Relaxed crystal structures

CdZnAl4O8 (F-43m), relaxed in r2SCAN:
{"group": "F-43m", "cell": {"a": 8.233}, "sites": [["Cd", "4a", 0, 0, 0], ["Zn", "4c", 0.25, 0.25, 0.25], ["Al", "16e", 0.6256, 0.6256, 0.6256], ["O", "16e", 0.3897, 0.3897, 0.3897], ["O", "16e", 0.855, 0.855, 0.855]]}

Zn4Ga5Al3O16 (R-3m), relaxed in r2SCAN:
{"group": "R-3m", "cell": {"a": 5.817, "c": 28.697}, "sites": [["Al", "9e", 0.5, 0, 0], ["Ga", "9d", 0.5, 0, 0.5], ["Ga", "6c", 0, 0, 0.251], ["Zn", "6c", 0, 0, 0.0611], ["Zn", "6c", 0, 0, 0.4356], ["O", "6c", 0, 0, 0.13], ["O", "6c", 0, 0, 0.3674], ["O", "18h", 0.8166, 0.1834, 0.0371], ["O", "18h", 0.8184, 0.1816, 0.5404]]}

MgInAlO4 (P2/m), relaxed in r2SCAN:
{"group": "P2/m", "cell": {"a": 5.731, "b": 3.258, "c": 8.548, "beta": 103.47}, "sites": [["In", "1a", 0, 0, 0], ["In", "1e", 0.5, 0.5, 0], ["Al", "2m", 0.2066, 0, 0.6358], ["Mg", "2n", 0.7139, 0.5, 0.6434], ["O", "2m", 0.2877, 0, 0.8596], ["O", "2n", 0.7866, 0.5, 0.8786], ["O", "2m", 0.1151, 0, 0.3935], ["O", "2n", 0.6473, 0.5, 0.3857]]}

Zn2InAl3O8 (R-3m), relaxed in r2SCAN:
{"group": "R-3m", "cell": {"a": 5.784, "c": 14.817}, "sites": [["Al", "9e", 0.5, 0, 0], ["In", "3b", 0, 0, 0.5], ["Zn", "6c", 0, 0, 0.1245], ["O", "6c", 0, 0, 0.2625], ["O", "18h", 0.1787, 0.8213, 0.0691]]}

ZnInAlO4 (P2/m), relaxed in r2SCAN:
{"group": "P2/m", "cell": {"a": 5.718, "b": 3.259, "c": 8.657, "beta": 103.79}, "sites": [["In", "1a", 0, 0, 0], ["In", "1e", 0.5, 0.5, 0], ["Al", "2m", 0.208, 0, 0.6382], ["Zn", "2n", 0.7118, 0.5, 0.6475], ["O", "2m", 0.285, 0, 0.8609], ["O", "2n", 0.7865, 0.5, 0.8808], ["O", "2m", 0.1175, 0, 0.3972], ["O", "2n", 0.6497, 0.5, 0.379]]}

Zn4Ga5Al3O16 (Pmma), relaxed in r2SCAN:
{"group": "Pmma", "cell": {"a": 5.837, "b": 5.817, "c": 16.505}, "sites": [["Al", "2a", 0, 0, 0], ["Al", "4k", 0.25, 0.2489, 0.8801], ["Ga", "4j", -0.0008, 0.5, 0.2439], ["Ga", "4k", 0.25, 0.2499, 0.3717], ["Ga", "2c", 0, 0, 0.5], ["Zn", "2f", 0.25, 0.5, 0.0595], ["Zn", "2e", 0.25, 0, 0.1801], ["Zn", "2e", 0.25, 0, 0.6927], ["Zn", "2f", 0.25, 0.5, 0.564], ["O", "4i", 0.9692, 0, 0.1145], ["O", "4j", 0.5338, 0.5, 0.1238], ["O", "4j", 0.4799, 0.5, 0.3649], ["O", "4i", 0.0205, 0, 0.3786], ["O", "4k", 0.25, 0.2719, 0.2507], ["O", "4k", 0.25, 0.2688, 0.7646], ["O", "4k", 0.25, 0.2293, 0.493], ["O", "4k", 0.25, 0.2174, 0.9946]]}

Zn4Ga5Al3O16 (R3m), relaxed in r2SCAN:
{"group": "R3m", "cell": {"a": 5.824, "c": 28.66}, "sites": [["Al", "9b", 0.5029, 0.4971, 0], ["Ga", "9b", 0.5012, 0.4988, 0.5002], ["Ga", "3a", 0, 0, 0.2516], ["Zn", "3a", 0, 0, 0.7479], ["Zn", "3a", 0, 0, 0.0588], ["Zn", "3a", 0, 0, 0.9405], ["Ga", "3a", 0, 0, 0.437], ["Zn", "3a", 0, 0, 0.5639], ["O", "3a", 0, 0, 0.1294], ["O", "3a", 0, 0, 0.8691], ["O", "3a", 0, 0, 0.3712], ["O", "3a", 0, 0, 0.6315], ["O", "9b", 0.8201, 0.1799, 0.0346], ["O", "9b", 0.1852, 0.8148, 0.9632], ["O", "9b", 0.8177, 0.1823, 0.5406], ["O", "9b", 0.1724, 0.8276, 0.4612]]}
